Relaxed structures from a DFT study of Si on Ga's site next to a vacancy of As in GaAs (F-43m)

They can include metastable forms and reference structures, such as a clean host or a free molecule. Learned potentials proposed many of the starting structures, and made any amorphous part.

A periodic cell (As107Ga107Si, charge -1, net moment 1 μB), relaxed in HSE06:
215
Lattice="0 0 -17.0037 17.0042 0 0 0 -17.0043 0" pbc="T T T"
Ga 2.867 -14.148 -16.971
Ga 5.68 -11.327 -16.999
Ga 2.836 -8.507 -17.001
Ga 8.513 -8.492 -17.002
Ga 5.664 -5.673 -16.979
Ga 5.611 -0.029 -16.998
As 15.811 -1.354 -15.822
As 1.434 -15.623 -15.656
As 7.06 -15.614 -15.59
As 12.78 -15.601 -15.609
As 9.923 -12.773 -15.592
As 15.597 -12.762 -15.599
As 4.271 -12.724 -15.567
As 1.418 -9.922 -15.586
As 7.105 -9.917 -15.582
As 12.761 -9.922 -15.593
As 4.264 -7.109 -15.574
As 9.938 -7.075 -15.589
As 15.607 -7.07 -15.591
As 7.097 -4.259 -15.578
As 1.521 -4.229 -15.639
As 12.786 -4.224 -15.604
As 4.189 -1.534 -15.649
As 9.924 -1.417 -15.592
Ga 0.04 -2.809 -14.268
Ga 14.303 -0.025 -14.304
Ga 0.02 -14.207 -14.216
Ga 5.67 -14.176 -14.168
Ga 11.354 -14.191 -14.181
Ga 2.839 -11.327 -14.158
Ga 8.514 -11.349 -14.169
Ga 14.181 -11.345 -14.18
Ga 0.005 -8.499 -14.172
Ga 5.683 -8.514 -14.155
Ga 11.348 -8.502 -14.174
Ga 2.859 -5.673 -14.173
Ga 8.519 -5.666 -14.163
Ga 14.184 -5.655 -14.18
Ga 5.657 -2.85 -14.18
Ga 11.359 -2.828 -14.181
Ga 2.84 -0.029 -14.227
Ga 8.498 -0.008 -14.176
As 4.248 -15.614 -12.778
As 9.923 -15.596 -12.762
As 15.608 -15.603 -12.784
As 1.421 -12.773 -12.774
As 12.758 -12.76 -12.763
As 9.925 -9.92 -12.755
As 15.592 -9.922 -12.758
As 1.424 -7.081 -12.757
As 12.764 -7.076 -12.761
As 9.934 -4.24 -12.753
As 15.623 -4.221 -12.805
As 1.426 -1.422 -12.777
As 7.077 -1.424 -12.761
As 12.821 -1.399 -12.823
As 7.09 -12.761 -12.748
As 4.256 -9.917 -12.733
As 7.094 -7.081 -12.744
As 4.259 -4.259 -12.741
Ga 2.835 -14.192 -11.351
Ga 14.178 -14.189 -11.36
Ga 0.007 -5.647 -11.357
Ga 14.192 -2.827 -11.369
Ga 0.013 -0.011 -11.352
Ga 11.364 -0.011 -11.37
Ga 8.505 -14.182 -11.333
Ga 0.005 -11.35 -11.35
Ga 5.669 -11.349 -11.324
Ga 11.341 -11.341 -11.341
Ga 2.836 -8.492 -11.325
Ga 8.507 -8.505 -11.331
Ga 14.177 -8.498 -11.343
Ga 5.675 -5.666 -11.319
Ga 11.345 -5.663 -11.336
Ga 2.833 -2.831 -11.342
Ga 8.501 -2.831 -11.336
Ga 5.662 -0.008 -11.34
As 1.417 -15.596 -9.922
As 7.076 -15.596 -9.915
As 12.754 -15.593 -9.932
As 4.246 -12.773 -9.915
As 9.917 -12.754 -9.921
As 15.587 -12.764 -9.934
As 1.417 -9.926 -9.923
As 7.083 -9.92 -9.913
As 12.754 -9.915 -9.926
As 4.249 -7.075 -9.9
As 9.921 -7.079 -9.917
As 15.592 -7.067 -9.935
As 1.417 -4.243 -9.918
As 7.085 -4.24 -9.904
As 12.764 -4.236 -9.933
As 4.246 -1.417 -9.914
As 9.916 -1.409 -9.922
As 15.593 -1.417 -9.926
Ga 5.657 -14.191 -8.484
Ga 11.329 -14.179 -8.509
Ga 17.001 -14.176 -8.506
Ga 2.829 -11.347 -8.497
Ga 8.497 -11.341 -8.497
Ga 14.169 -11.341 -8.515
Ga 0.001 -8.49 -8.514
Ga 5.664 -8.502 -8.49
Ga 11.336 -8.5 -8.502
Ga 8.502 -5.663 -8.493
Ga 14.175 -5.655 -8.506
Ga 2.831 -5.648 -8.482
Ga 0.004 -2.826 -8.493
Ga 5.657 -2.828 -8.479
Ga 11.334 -2.829 -8.504
Ga 2.82 -0.011 -8.487
Ga 8.468 -0.011 -8.474
Ga 14.169 -0.003 -8.508
As 4.229 -15.601 -7.058
As 9.906 -15.593 -7.084
As 15.577 -15.586 -7.092
As 1.409 -12.762 -7.078
As 7.075 -12.76 -7.08
As 12.741 -12.751 -7.097
As 4.245 -9.922 -7.077
As 9.912 -9.915 -7.085
As 15.58 -9.907 -7.105
As 1.414 -7.078 -7.079
As 7.077 -7.076 -7.075
As 12.748 -7.072 -7.09
As 4.234 -4.224 -7.052
As 9.905 -4.236 -7.074
As 15.59 -4.247 -7.078
As 1.407 -1.415 -7.06
As 12.754 -1.418 -7.084
As 7.015 -1.399 -7.017
Ga 8.478 -14.189 -5.66
Ga 14.16 -14.165 -5.678
Ga 5.658 -11.345 -5.657
Ga 11.323 -11.341 -5.669
Ga 16.999 -11.319 -5.685
Ga 2.833 -8.491 -5.657
Ga 8.495 -8.498 -5.662
Ga 14.162 -8.498 -5.676
Ga 5.658 -5.655 -5.654
Ga 11.332 -5.655 -5.663
Ga 14.186 -2.822 -5.652
Ga 11.33 -0.003 -5.67
Ga 16.981 -16.993 -5.649
Ga 2.812 -14.189 -5.64
Ga 0.001 -5.657 -5.646
Ga 2.819 -2.814 -5.598
Ga 8.469 -2.827 -5.646
Ga 5.534 -0.025 -5.535
As 12.746 -15.586 -4.261
As 9.904 -12.764 -4.251
As 15.559 -12.711 -4.279
As 1.416 -9.919 -4.252
As 12.733 -9.907 -4.258
As 15.584 -7.091 -4.254
As 1.385 -15.591 -4.221
As 7.054 -15.603 -4.231
As 4.239 -12.762 -4.241
As 7.08 -9.922 -4.247
As 4.247 -7.07 -4.231
As 9.903 -7.067 -4.247
As 1.398 -4.234 -4.209
As 7.033 -4.221 -4.215
As 12.76 -4.247 -4.248
As 9.912 -1.417 -4.246
As 15.616 -1.434 -4.223
As 4.016 -1.354 -4.027
Ga 14.189 -16.993 -2.857
Ga 16.96 -14.137 -2.878
Ga 5.622 -14.207 -2.814
Ga 11.332 -14.176 -2.837
Ga 8.488 -11.35 -2.829
Ga 2.823 -11.343 -2.824
Ga 14.153 -11.319 -2.84
Ga 0.001 -8.503 -2.833
Ga 5.666 -8.499 -2.829
Ga 11.324 -8.49 -2.833
Ga 14.192 -5.657 -2.833
Ga 2.83 -5.643 -2.808
Ga 8.48 -5.647 -2.827
Ga 5.57 -2.809 -2.794
Ga 11.345 -2.826 -2.83
Ga 8.486 -0.011 -2.821
Ga 0.148 -2.701 -2.685
Ga 2.351 -0.035 -2.411
As 4.183 -15.623 -1.4
As 9.916 -15.596 -1.417
As 15.617 -15.591 -1.449
As 1.414 -12.768 -1.42
As 7.064 -12.773 -1.413
As 12.76 -12.762 -1.425
As 4.252 -9.922 -1.416
As 9.915 -9.926 -1.417
As 15.586 -9.919 -1.418
As 1.42 -7.091 -1.414
As 7.081 -7.081 -1.41
As 12.759 -7.078 -1.42
As 9.92 -4.243 -1.417
As 15.629 -4.235 -1.436
As 7.061 -1.422 -1.408
As 12.778 -1.415 -1.427
As 4.199 -4.229 -1.313
Ga 0.424 -0.035 -0.484
Si 2.65 -2.711 -0.184
Ga 8.487 -14.192 0.001
Ga 14.198 -14.189 -0.022
Ga 0.01 -11.343 -0.011
Ga 11.341 -11.347 -0.005
Ga 14.181 -8.491 -0.001
Ga 0.026 -5.643 -0.004
Ga 11.356 -5.648 -0.003
Ga 8.496 -2.831 -0.001
Ga 14.24 -2.814 -0.015
Ga 11.351 -0.011 -0.014

A periodic cell (As107Ga107Si), relaxed in HSE06:
215
Lattice="0 0 -17.0037 17.0042 0 0 0 -17.0043 0" pbc="T T T"
Ga 11.329 -16.999 -17.002
Ga 0.043 -16.943 -16.993
Ga 8.449 -14.201 -16.995
Ga 11.319 -11.355 -17.001
Ga 5.702 -11.305 -16.971
Ga 8.518 -8.494 -16.997
Ga 0.016 -5.66 -17.001
Ga 5.683 -5.684 -16.989
Ga 11.35 -5.66 -16.999
Ga 2.906 -2.834 -16.979
Ga 8.514 -2.85 -16.971
As 1.643 -15.514 -15.812
As 4.274 -12.787 -15.657
As 7.03 -15.704 -15.643
As 12.756 -15.586 -15.589
As 9.893 -12.778 -15.589
As 15.613 -12.763 -15.606
As 1.426 -9.924 -15.597
As 7.106 -9.888 -15.566
As 12.756 -9.938 -15.592
As 4.253 -7.09 -15.582
As 9.941 -7.084 -15.581
As 15.596 -7.086 -15.592
As 7.104 -4.278 -15.569
As 1.438 -4.234 -15.587
As 12.774 -4.24 -15.587
As 4.37 -1.396 -15.621
As 9.937 -1.427 -15.575
As 15.62 -1.389 -15.6
Ga 2.874 -16.98 -14.262
Ga 0.127 -14.189 -14.296
Ga 14.19 -16.994 -14.177
Ga 5.676 -14.201 -14.223
Ga 11.33 -14.176 -14.173
Ga 2.849 -11.373 -14.218
Ga 14.184 -11.353 -14.179
Ga 8.505 -11.34 -14.167
Ga 0.01 -8.508 -14.176
Ga 5.675 -8.493 -14.155
Ga 11.349 -8.514 -14.167
Ga 2.843 -5.667 -14.168
Ga 8.521 -5.684 -14.151
Ga 14.183 -5.667 -14.172
Ga 0.016 -2.818 -14.174
Ga 5.701 -2.849 -14.16
Ga 11.356 -2.834 -14.159
Ga 8.496 -0.023 -14.176
As 4.26 -15.592 -12.777
As 9.912 -15.595 -12.761
As 15.653 -15.567 -12.821
As 1.437 -12.766 -12.782
As 7.083 -12.779 -12.78
As 12.756 -12.76 -12.761
As 4.255 -9.942 -12.778
As 15.591 -9.924 -12.762
As 1.421 -7.087 -12.757
As 12.76 -7.084 -12.755
As 4.259 -4.25 -12.752
As 15.598 -4.241 -12.761
As 1.454 -1.385 -12.802
As 12.77 -1.405 -12.751
As 9.925 -9.926 -12.748
As 7.092 -7.084 -12.731
As 9.93 -4.248 -12.742
As 7.097 -1.427 -12.736
Ga 0.019 -16.996 -11.37
Ga 2.849 -14.178 -11.354
Ga 14.197 -14.178 -11.369
Ga 0.007 -11.351 -11.36
Ga 5.671 -11.355 -11.354
Ga 2.841 -8.517 -11.352
Ga 2.842 -2.814 -11.358
Ga 5.67 -16.999 -11.343
Ga 11.336 -17.001 -11.336
Ga 8.499 -14.176 -11.342
Ga 11.34 -11.346 -11.332
Ga 8.505 -8.514 -11.323
Ga 14.175 -8.506 -11.341
Ga 0.006 -5.664 -11.342
Ga 5.673 -5.66 -11.323
Ga 11.342 -5.671 -11.33
Ga 8.513 -2.834 -11.316
Ga 14.179 -2.83 -11.336
As 1.422 -15.584 -9.931
As 7.083 -15.586 -9.917
As 12.75 -15.576 -9.922
As 4.251 -12.757 -9.926
As 9.912 -12.76 -9.917
As 15.588 -12.756 -9.933
As 1.416 -9.927 -9.935
As 7.081 -9.938 -9.917
As 12.751 -9.919 -9.921
As 4.252 -7.093 -9.924
As 9.918 -7.084 -9.912
As 15.588 -7.08 -9.927
As 1.422 -4.232 -9.936
As 7.085 -4.24 -9.899
As 12.755 -4.244 -9.917
As 4.253 -1.408 -9.922
As 9.921 -1.405 -9.903
As 15.598 -1.4 -9.934
Ga 2.837 -16.996 -8.508
Ga 8.495 -16.994 -8.483
Ga 14.163 -17.002 -8.51
Ga 0.002 -14.169 -8.514
Ga 5.665 -14.169 -8.5
Ga 11.303 -14.178 -8.476
Ga 8.494 -11.353 -8.488
Ga 2.834 -11.336 -8.511
Ga 14.163 -11.343 -8.51
Ga 5.665 -8.51 -8.499
Ga 11.332 -8.506 -8.498
Ga 17.002 -8.505 -8.517
Ga 2.832 -5.66 -8.521
Ga 8.501 -5.667 -8.49
Ga 14.168 -5.667 -8.504
Ga -0.002 -2.826 -8.513
Ga 5.669 -2.81 -8.487
Ga 11.336 -2.83 -8.494
As 4.245 -15.582 -7.081
As 15.58 -15.578 -7.093
As 7.066 -12.763 -7.06
As 12.74 -12.756 -7.084
As 1.406 -12.745 -7.094
As 4.244 -9.923 -7.082
As 9.91 -9.924 -7.082
As 15.575 -9.915 -7.097
As 1.41 -7.072 -7.106
As 7.081 -7.086 -7.077
As 12.746 -7.08 -7.085
As 4.257 -4.252 -7.089
As 9.912 -4.241 -7.074
As 15.581 -4.238 -7.092
As 1.42 -1.412 -7.087
As 7.072 -1.389 -7.052
As 12.738 -1.4 -7.075
As 9.851 -15.567 -7.019
Ga 14.158 -14.169 -5.666
Ga 2.856 -14.127 -5.68
Ga 11.312 -11.351 -5.661
Ga 16.995 -11.322 -5.677
Ga 2.829 -8.482 -5.688
Ga 8.495 -8.508 -5.659
Ga 14.156 -8.505 -5.671
Ga 5.671 -5.66 -5.653
Ga 11.33 -5.664 -5.663
Ga 16.991 -5.668 -5.682
Ga 2.821 -2.853 -5.679
Ga 8.498 -2.818 -5.653
Ga 14.159 -2.826 -5.67
Ga 16.987 -0.004 -5.685
Ga 11.302 -16.995 -5.649
Ga 5.68 -16.943 -5.625
Ga 5.653 -11.342 -5.65
Ga 8.377 -14.189 -5.541
As 1.399 -15.535 -4.27
As 15.579 -12.745 -4.262
As 1.389 -9.87 -4.28
As 12.737 -9.927 -4.252
As 4.252 -7.086 -4.253
As 15.567 -7.072 -4.258
As 1.414 -4.263 -4.254
As 4.294 -1.444 -4.252
As 12.742 -15.584 -4.246
As 9.89 -12.766 -4.231
As 4.23 -12.739 -4.221
As 7.075 -9.924 -4.242
As 9.915 -7.087 -4.247
As 7.085 -4.234 -4.23
As 12.736 -4.232 -4.247
As 9.87 -1.385 -4.215
As 15.585 -1.412 -4.248
As 6.86 -15.514 -4.025
Ga 2.617 -0.214 -3.051
Ga 2.788 -11.292 -2.88
Ga 8.411 -16.98 -2.794
Ga 14.165 -16.996 -2.831
Ga 11.318 -14.178 -2.82
Ga 16.992 -14.128 -2.813
Ga 8.453 -11.373 -2.818
Ga 14.162 -11.336 -2.835
Ga 5.66 -8.508 -2.823
Ga 11.32 -8.517 -2.828
Ga 16.984 -8.483 -2.839
Ga 2.834 -5.68 -2.835
Ga 8.505 -5.668 -2.826
Ga 14.152 -5.66 -2.837
Ga 16.994 -2.853 -2.847
Ga 5.693 -2.834 -2.763
Ga 11.315 -2.814 -2.826
Ga 5.203 -14.186 -2.422
As 9.895 -15.592 -1.408
As 15.592 -15.582 -1.423
As 7.014 -12.788 -1.393
As 12.747 -12.757 -1.417
As 1.446 -12.738 -1.439
As 4.248 -9.931 -1.42
As 9.894 -9.942 -1.414
As 15.59 -9.922 -1.425
As 1.415 -7.086 -1.416
As 7.09 -7.09 -1.416
As 12.748 -7.093 -1.416
As 4.258 -4.277 -1.41
As 9.921 -4.251 -1.41
As 15.584 -4.252 -1.411
As 1.416 -1.444 -1.375
As 12.751 -1.409 -1.415
As 7.053 -1.397 -1.299
Ga 3.244 -14.184 -0.465
Si 5.509 -16.892 -0.162
Ga 14.172 -14.169 -0.003
Ga 0.018 -11.341 -0.015
Ga 2.845 -8.508 -0.008
Ga 14.173 -8.51 -0.003
Ga 14.185 -2.81 0.001

A periodic cell (As107Ga107Si, charge +1, net moment 1 μB), relaxed in HSE06:
215
Lattice="0 0 -17.0037 17.0042 0 0 0 -17.0043 0" pbc="T T T"
Ga 0.024 -16.952 -16.993
Si 5.677 -17.001 -16.995
Ga 5.697 -11.305 -16.975
Ga 8.516 -8.496 -16.998
Ga 5.68 -5.69 -16.992
Ga 11.348 -5.662 -16.997
Ga 8.523 -2.855 -16.954
As 1.601 -15.527 -15.774
As 4.27 -12.783 -15.654
As 7.068 -15.651 -15.604
As 12.758 -15.585 -15.588
As 9.9 -12.77 -15.585
As 15.609 -12.763 -15.603
As 1.427 -9.924 -15.597
As 7.103 -9.892 -15.569
As 12.757 -9.933 -15.591
As 4.252 -7.091 -15.582
As 9.937 -7.085 -15.582
As 15.598 -7.085 -15.592
As 7.099 -4.277 -15.573
As 1.438 -4.23 -15.588
As 12.772 -4.244 -15.587
As 4.326 -1.397 -15.608
As 9.944 -1.424 -15.577
As 15.612 -1.394 -15.596
Ga 0.1 -14.179 -14.268
Ga 2.85 -16.959 -14.224
Ga 14.187 -16.996 -14.174
Ga 5.651 -14.174 -14.192
Ga 11.336 -14.173 -14.174
Ga 2.842 -11.367 -14.209
Ga 8.506 -11.335 -14.166
Ga 14.184 -11.348 -14.176
Ga 0.008 -8.508 -14.176
Ga 5.674 -8.496 -14.156
Ga 11.349 -8.512 -14.166
Ga 2.841 -5.668 -14.172
Ga 14.182 -5.67 -14.171
Ga 0.01 -2.82 -14.174
Ga 11.36 -2.842 -14.155
Ga 8.522 -0.043 -14.15
Ga 8.523 -5.686 -14.149
Ga 5.718 -2.855 -14.149
As 4.258 -15.587 -12.76
As 9.915 -15.587 -12.757
As 15.643 -15.572 -12.809
As 1.433 -12.763 -12.775
As 7.087 -12.77 -12.772
As 12.756 -12.758 -12.759
As 4.255 -9.941 -12.776
As 15.591 -9.922 -12.761
As 1.423 -7.086 -12.759
As 12.761 -7.085 -12.754
As 4.255 -4.246 -12.756
As 15.598 -4.243 -12.761
As 1.447 -1.393 -12.792
As 12.768 -1.407 -12.751
As 9.924 -9.924 -12.748
As 7.09 -7.085 -12.735
As 9.93 -4.25 -12.742
As 7.095 -1.424 -12.728
Ga 0.015 -16.996 -11.362
Ga 14.193 -14.175 -11.363
Ga 0.005 -11.345 -11.353
Ga 2.84 -8.515 -11.351
Ga 2.841 -2.817 -11.351
Ga 5.669 -16.998 -11.33
Ga 2.841 -14.17 -11.341
Ga 8.498 -14.173 -11.336
Ga 5.67 -11.348 -11.347
Ga 11.34 -11.343 -11.332
Ga 8.506 -8.512 -11.323
Ga 14.174 -8.506 -11.339
Ga 0.005 -5.667 -11.343
Ga 5.675 -5.662 -11.325
Ga 11.344 -5.674 -11.328
Ga 8.517 -2.842 -11.312
Ga 14.178 -2.833 -11.336
Ga 11.337 -0.001 -11.335
As 1.419 -15.584 -9.927
As 7.084 -15.585 -9.914
As 12.749 -15.577 -9.924
As 4.251 -12.754 -9.922
As 9.913 -12.758 -9.916
As 15.588 -12.754 -9.93
As 1.418 -9.924 -9.932
As 7.081 -9.933 -9.915
As 12.752 -9.919 -9.92
As 4.254 -7.094 -9.924
As 9.918 -7.085 -9.912
As 15.588 -7.081 -9.926
As 1.421 -4.238 -9.935
As 7.085 -4.244 -9.9
As 12.755 -4.246 -9.917
As 4.252 -1.411 -9.918
As 9.921 -1.407 -9.904
As 15.596 -1.405 -9.933
Ga 2.834 -16.998 -8.507
Ga 8.498 -16.996 -8.486
Ga 0.001 -14.168 -8.511
Ga 5.665 -14.168 -8.5
Ga 11.31 -14.175 -8.479
Ga 2.834 -11.333 -8.507
Ga 8.496 -11.348 -8.488
Ga 14.164 -11.341 -8.508
Ga 5.666 -8.512 -8.493
Ga 11.333 -8.506 -8.498
Ga 17.002 -8.505 -8.514
Ga 2.831 -5.665 -8.518
Ga 8.501 -5.67 -8.49
Ga 14.168 -5.67 -8.504
Ga 5.668 -2.816 -8.489
Ga 11.336 -2.833 -8.494
Ga 17 -2.832 -8.514
Ga 14.16 0 -8.512
As 4.244 -15.583 -7.085
As 15.575 -15.578 -7.097
As 7.069 -12.762 -7.064
As 12.743 -12.754 -7.084
As 1.408 -12.745 -7.092
As 4.247 -9.932 -7.072
As 9.911 -9.922 -7.081
As 15.578 -9.916 -7.095
As 1.413 -7.078 -7.101
As 7.08 -7.085 -7.074
As 12.747 -7.081 -7.084
As 4.255 -4.253 -7.089
As 9.911 -4.243 -7.074
As 15.581 -4.243 -7.091
As 1.416 -1.414 -7.092
As 7.076 -1.394 -7.06
As 12.739 -1.405 -7.077
As 9.863 -15.572 -7.03
Ga 11.31 -16.996 -5.653
Ga 14.161 -14.168 -5.667
Ga 2.852 -14.136 -5.683
Ga 11.319 -11.345 -5.663
Ga 16.997 -11.324 -5.675
Ga 2.831 -8.491 -5.683
Ga 8.496 -8.508 -5.66
Ga 14.158 -8.505 -5.67
Ga 5.668 -5.661 -5.653
Ga 11.329 -5.667 -5.663
Ga 16.991 -5.673 -5.681
Ga 2.815 -2.854 -5.685
Ga 8.498 -2.82 -5.658
Ga 14.158 -2.832 -5.672
Ga 16.977 -0.011 -5.695
Ga 5.679 -16.952 -5.644
Ga 8.404 -14.179 -5.568
Ga 5.66 -11.355 -5.638
As 1.383 -15.537 -4.285
As 15.58 -12.745 -4.26
As 1.397 -9.885 -4.271
As 12.74 -9.924 -4.25
As 4.252 -7.088 -4.253
As 15.571 -7.078 -4.256
As 1.412 -4.262 -4.256
As 4.282 -1.432 -4.261
As 15.58 -1.414 -4.252
As 12.745 -15.584 -4.249
As 4.23 -12.767 -4.203
As 9.898 -12.763 -4.235
As 7.075 -9.924 -4.241
As 9.913 -7.086 -4.245
As 7.083 -4.23 -4.23
As 12.737 -4.238 -4.247
As 9.88 -1.393 -4.221
As 6.898 -15.527 -4.068
Ga 2.607 -0.195 -3.061
Ga 2.8 -11.303 -2.868
Ga 16.987 -2.854 -2.853
Ga 8.448 -16.959 -2.818
Ga 14.165 -16.998 -2.835
Ga 11.331 -14.17 -2.827
Ga 16.989 -14.136 -2.816
Ga 8.463 -11.367 -2.826
Ga 14.165 -11.333 -2.834
Ga 5.66 -8.507 -2.825
Ga 11.321 -8.515 -2.828
Ga 16.989 -8.491 -2.837
Ga 2.827 -5.686 -2.841
Ga 8.5 -5.668 -2.827
Ga 14.154 -5.665 -2.837
Ga 5.659 -2.843 -2.787
Ga 11.322 -2.816 -2.827
Ga 5.297 -14.232 -2.481
As 9.912 -15.587 -1.41
As 15.588 -15.583 -1.424
As 1.465 -12.767 -1.438
As 7.018 -12.783 -1.398
As 12.751 -12.754 -1.417
As 4.249 -9.929 -1.419
As 9.896 -9.941 -1.413
As 15.6 -9.932 -1.421
As 1.415 -7.088 -1.416
As 7.09 -7.091 -1.416
As 12.749 -7.094 -1.414
As 4.255 -4.283 -1.413
As 15.584 -4.253 -1.413
As 9.916 -4.246 -1.413
As 1.407 -1.432 -1.386
As 12.754 -1.411 -1.416
As 7.064 -1.397 -1.342
Ga 3.188 -14.232 -0.371
Ga 11.342 -16.998 0.001
Ga 8.48 -14.174 -0.017
Ga 14.172 -14.168 -0.004
Ga 0.03 -11.355 -0.008
Ga 11.325 -11.348 0.002
Ga 2.844 -8.507 -0.008
Ga 14.18 -8.512 -0.003
Ga 0.015 -5.661 0
Ga 2.881 -2.843 -0.009
Ga 14.183 -2.816 0
